Relaxed crystal structures

KGaSe2 (C2/c), relaxed in r2SCAN:
{"group": "C2/c", "cell": {"a": 10.964, "b": 10.963, "c": 15.495, "beta": 100.18}, "sites": [["K", "8f", 0.0356, 0.1869, 0.3912], ["K", "8f", 0.216, 0.4377, 0.1135], ["Ga", "8f", 0.1018, 0.1894, 0.663], ["Ga", "8f", 0.1452, 0.4364, 0.837], ["Se", "4e", 0, 0.4289, 0.25], ["Se", "4e", 0, 0.9452, 0.25], ["Se", "8f", 0.0458, 0.3132, 0.9341], ["Se", "8f", 0.205, 0.063, 0.5687], ["Se", "8f", 0.2418, 0.1873, 0.2497]]}

CsGaSe2 (I-4m2), relaxed in r2SCAN:
{"group": "I-4m2", "cell": {"a": 3.967, "c": 15.094}, "sites": [["Cs", "2a", 0, 0, 0], ["Ga", "2c", 0, 0.5, 0.25], ["Se", "4e", 0, 0, 0.3454]]}

CsGaTeSe (C2/c), relaxed in r2SCAN:
{"group": "C2/c", "cell": {"a": 11.645, "b": 11.643, "c": 17.569, "beta": 99.48}, "sites": [["Cs", "8f", 0.0345, 0.1865, 0.3855], ["Cs", "8f", 0.2167, 0.4381, 0.114], ["Ga", "8f", 0.1028, 0.1916, 0.6749], ["Ga", "8f", 0.1394, 0.4338, 0.8256], ["Se", "4e", 0, 0.44, 0.25], ["Se", "4e", 0, 0.9346, 0.25], ["Te", "8f", 0.0423, 0.3126, 0.9236], ["Te", "8f", 0.2091, 0.0631, 0.5845], ["Se", "8f", 0.2526, 0.1874, 0.2494]]}

Cs4InGa3Se8 (Cc), relaxed in r2SCAN:
{"group": "Cc", "cell": {"a": 11.275, "b": 11.277, "c": 16.997, "beta": 99.68}, "sites": [["Cs", "4a", 0.0373, 0.1902, 0.396], ["Cs", "4a", 0.9585, 0.1879, 0.0989], ["Cs", "4a", 0.2083, 0.4377, 0.0998], ["Cs", "4a", 0.7812, 0.4378, 0.3891], ["In", "4a", 0.0997, 0.1884, 0.6682], ["Ga", "4a", 0.8891, 0.1907, 0.8261], ["Ga", "4a", 0.1371, 0.4386, 0.8263], ["Ga", "4a", 0.8538, 0.4335, 0.666], ["Se", "4a", -0.0053, 0.4347, 0.2444], ["Se", "4a", 0.9883, 0.9486, 0.2522], ["Se", "4a", 0.0353, 0.3142, 0.9132], ["Se", "4a", 0.9467, 0.3169, 0.5729], ["Se", "4a", 0.2099, 0.055, 0.5776], ["Se", "4a", 0.7798, 0.0699, 0.9118], ["Se", "4a", 0.2417, 0.1876, 0.2442], ["Se", "4a", 0.758, 0.1792, 0.2525]]}

Ga2SeS (P63mc), relaxed in HSEsol:
{"group": "P6_3mc", "cell": {"a": 3.653, "c": 16.396}, "sites": [["Ga", "2b", "1/3", "2/3", 0.174], ["Ga", "2b", "1/3", "2/3", 0.3224], ["S", "2b", "1/3", "2/3", 0.6116], ["Se", "2b", "1/3", "2/3", 0.8947]]}

Ga4SeS3 (P63/mmc), relaxed in r2SCAN:
{"group": "P6_3/mmc", "cell": {"a": 7.285, "c": 16.47}, "sites": [["Ga", "4f", "1/3", "2/3", 0.6757], ["Ga", "12k", 0.165, 0.33, 0.1758], ["Se", "4f", "1/3", "2/3", 0.1021], ["S", "12k", 0.8334, 0.6668, 0.1122]]}

Ga4SeS3 (R3m), relaxed in r2SCAN:
{"group": "R3m", "cell": {"a": 7.276, "c": 24.446}, "sites": [["Ga", "3a", 0, 0, 0.0497], ["Ga", "3a", 0, 0, 0.9498], ["Ga", "9b", 0.4983, 0.5017, 0.0497], ["Ga", "9b", 0.4983, 0.5017, 0.9498], ["Se", "3a", 0, 0, 0.766], ["Se", "3a", 0, 0, 0.5668], ["S", "9b", 0.1666, 0.8334, 0.0926], ["S", "9b", 0.1668, 0.8332, 0.9069]]}

InGa3S4 (R3m), no spin, relaxed in r2SCAN:
{"group": "R3m", "cell": {"a": 7.356, "c": 24.357}, "sites": [["In", "3a", 0, 0, 0.0559], ["In", "3a", 0, 0, 0.9446], ["Ga", "9b", 0.4959, 0.5041, 0.0509], ["Ga", "9b", 0.4961, 0.5039, 0.9493], ["S", "3a", 0, 0, 0.7564], ["S", "3a", 0, 0, 0.5773], ["S", "9b", 0.1772, 0.8228, 0.0987], ["S", "9b", 0.177, 0.823, 0.9015]]}

InGa5S6 (Cm), relaxed in r2SCAN:
{"group": "Cm", "cell": {"a": 6.313, "b": 10.934, "c": 8.394, "beta": 104.55}, "sites": [["In", "2a", 0.0546, 0, 0.1638], ["Ga", "2a", 0.9481, 0, 0.8455], ["Ga", "4b", 0.0559, 0.3333, 0.1668], ["Ga", "4b", 0.9545, 0.3333, 0.8634], ["S", "2a", 0.7466, 0, 0.3036], ["S", "4b", 0.2788, 0.1774, 0.3033], ["S", "2a", 0.5704, 0, 0.7287], ["S", "4b", 0.079, 0.1692, 0.729]]}

Ga3SeS2 (Cm), no spin, relaxed in r2SCAN:
{"group": "Cm", "cell": {"a": 6.328, "b": 10.96, "c": 8.47, "beta": 104.79}, "sites": [["Ga", "2a", 0.0546, 0, 0.1638], ["Ga", "2a", 0.9527, 0, 0.8655], ["Ga", "4b", 0.0436, 0.3296, 0.1641], ["Ga", "4b", 0.9418, 0.3295, 0.8659], ["Se", "2a", 0.7631, 0, 0.3073], ["S", "4b", 0.258, 0.1666, 0.2931], ["Se", "2a", 0.5628, 0, 0.7223], ["S", "4b", 0.0681, 0.1667, 0.7365]]}
